Relaxed point defects in NdYZn2As2O2 (R3m)

Each is one defect in a periodic cell, named by the atoms that it adds and removes. Nearby atoms may have rearranged, and its site needn't be the most stable one. Unless it was free, the lattice is the bulk crystal's, which may come from another functional.

Zn in place of one Nd atom (As14Nd6O14Y7Zn15, charge -2, atomic moments summing to 0.6 μB), loosely relaxed in r2SCAN:
56
Lattice="-10.004 -3.4655 0 -8.0032 6.931 0 -2.0008 -1.1552 -10.4319" pbc="T T T"
O -9.985 -3.453 -9.562
O -16.009 -0.001 -9.563
O -12 -0.005 -9.566
O -8.036 0.016 -9.564
O -3.999 0.311 -9.637
O -14.271 3.304 -9.636
O -9.844 3.391 -9.618
Zn -11.813 4.494 -9.076
Nd -6.006 1.144 -8.952
Nd -12.007 -2.316 -8.942
Nd -7.981 -2.309 -8.936
Nd -18.008 1.163 -8.945
Nd -14.01 1.155 -8.946
Nd -10.02 1.176 -8.942
As -5.959 -1.177 -6.88
As -12.01 2.357 -6.883
As -10.064 5.736 -6.897
As -10.009 -1.162 -6.79
As -14.006 -1.142 -6.784
As -16.023 2.317 -6.775
As -8.004 2.298 -6.795
Zn -10.082 -3.495 -6.03
Zn -7.944 -0.04 -6.029
Zn -3.998 -0.002 -6.039
Zn -11.997 0.067 -6.027
Zn -13.993 3.481 -6.042
Zn -10.014 3.469 -6.032
Zn -6.01 3.475 -5.991
Zn -6.008 -1.148 -4.268
Zn -12.01 2.279 -4.251
Zn -9.997 5.782 -4.256
Zn -10.009 -1.159 -4.205
Zn -16.013 2.341 -4.184
Zn -8.024 2.316 -4.196
Zn -4.011 2.305 -4.186
As -10.02 -3.452 -3.358
As -12.01 -0.012 -3.371
As -8.005 0.008 -3.398
As -3.999 -0.007 -3.395
As -13.985 3.48 -3.397
As -10.025 3.483 -3.398
As -6.016 3.488 -3.376
Y -7.983 -2.289 -1.36
Y -10.005 1.143 -1.366
Y -14.002 1.162 -1.358
Y -6.023 1.171 -1.36
Y -2.003 1.147 -1.315
Y -12.005 4.635 -1.319
Y -8.012 4.635 -1.347
O -9.93 -1.144 -0.868
O -6.027 -1.093 -0.871
O -11.983 2.246 -0.873
O -8.041 2.285 -0.868
O -4.07 2.32 -0.875
O -15.971 2.352 -0.865
O -10.002 5.764 -0.777

Zn in place of one Y atom (As14Nd7O14Y6Zn15, charge -1), loosely relaxed in r2SCAN:
56
Lattice="-10.004 -3.4655 0 -8.0032 6.931 0 -2.0008 -1.1552 -10.4319" pbc="T T T"
O -13.973 3.476 -9.941
O -10.041 -3.509 -9.557
O -10.001 3.436 -9.553
O -16.065 0.003 -9.538
O -11.948 -0.008 -9.548
O -7.968 0.041 -9.547
O -4.024 0.057 -9.549
Nd -8.01 -2.317 -9.062
Nd -14.002 1.154 -9.086
Nd -11.996 4.63 -9.045
Nd -12.001 -2.309 -8.931
Nd -18.024 1.142 -8.935
Nd -9.989 1.151 -8.938
Nd -6.006 1.175 -8.929
As -9.978 -1.185 -6.905
As -6.01 -1.191 -6.859
As -15.962 2.306 -6.892
As -12.035 2.309 -6.854
As -14.016 -1.177 -6.797
As -8.036 2.327 -6.777
As -10.018 5.758 -6.824
Zn -9.961 -3.488 -6.062
Zn -11.987 -0.013 -6.058
Zn -7.997 0.004 -6.038
Zn -4.018 -0.041 -6.035
Zn -14.003 3.462 -5.963
Zn -10.064 3.467 -5.973
Zn -6.011 3.488 -6.027
Zn -10.004 -1.176 -4.302
Zn -6.017 -1.159 -4.222
Zn -15.926 2.339 -4.196
Zn -12.029 2.3 -4.189
Zn -4.033 2.251 -4.162
Zn -8.095 2.352 -4.151
Zn -9.989 5.771 -4.226
As -9.974 -3.462 -3.491
As -12.008 -0.036 -3.493
As -8.032 0.015 -3.473
As -6.024 3.475 -3.437
As -3.999 -0.106 -3.277
As -13.953 3.508 -3.309
As -10.109 3.522 -3.268
Zn -11.861 4.895 -1.515
Y -8.04 -2.301 -1.376
Y -14.014 1.101 -1.364
Y -9.996 1.103 -1.367
Y -6.046 1.185 -1.36
Y -1.966 1.214 -1.363
Y -7.967 4.652 -1.369
O -9.998 -1.157 -0.861
O -16.027 2.292 -0.852
O -7.975 2.303 -0.854
O -4.009 2.328 -0.855
O -6.375 -0.946 -0.845
O -12.005 1.789 -0.835
O -9.645 6.016 -0.848

Zn in place of one Y atom (As14Nd7O14Y6Zn15, charge -2, atomic moments summing to 0.6 μB), relaxed in r2SCAN:
56
Lattice="-10.004 -3.4655 0 -8.0032 6.931 0 -2.0008 -1.1552 -10.4319" pbc="T T T"
O -13.979 3.479 -9.743
O -10.055 -3.529 -9.56
O -16.069 0.008 -9.56
O -11.933 -0.012 -9.559
O -7.958 0.043 -9.552
O -4.028 0.066 -9.557
O -10.003 3.42 -9.555
Nd -8.01 -2.32 -9.051
Nd -14.001 1.151 -9.068
Nd -11.996 4.637 -9.026
Nd -12.006 -2.318 -8.938
Nd -18.033 1.135 -8.943
Nd -9.979 1.147 -8.946
Nd -6.008 1.177 -8.939
As -9.984 -1.181 -6.904
As -14.007 -1.135 -6.871
As -15.978 2.311 -6.913
As -5.995 -1.169 -6.83
As -12.013 2.322 -6.838
As -8.012 2.321 -6.822
As -10.036 5.77 -6.811
Zn -9.977 -3.492 -6.067
Zn -11.99 0.004 -6.061
Zn -7.993 0.005 -6.04
Zn -4.018 0.034 -5.977
Zn -14.013 3.462 -5.964
Zn -10.017 3.468 -5.958
Zn -6.001 3.491 -6.043
Zn -10.009 -1.174 -4.296
Zn -6.009 -1.165 -4.168
Zn -4.024 2.239 -4.219
Zn -15.936 2.338 -4.237
Zn -12.022 2.306 -4.17
Zn -8.07 2.359 -4.19
Zn -10.025 5.76 -4.179
As -9.983 -3.47 -3.502
As -12.012 -0.036 -3.501
As -8.036 0.018 -3.484
As -6.003 3.475 -3.461
As -4.011 -0.04 -3.327
As -13.978 3.486 -3.325
As -10.063 3.492 -3.304
Y -8.052 -2.307 -1.376
Y -14.008 1.104 -1.374
Y -9.988 1.106 -1.373
Y -6.043 1.178 -1.367
Y -1.976 1.196 -1.371
Y -7.971 4.646 -1.374
Zn -11.866 4.759 -1.44
O -10.009 -1.16 -0.871
O -16.035 2.281 -0.865
O -7.97 2.307 -0.864
O -4.006 2.328 -0.865
O -6.447 -0.916 -0.821
O -11.997 1.789 -0.831
O -9.618 6.019 -0.831
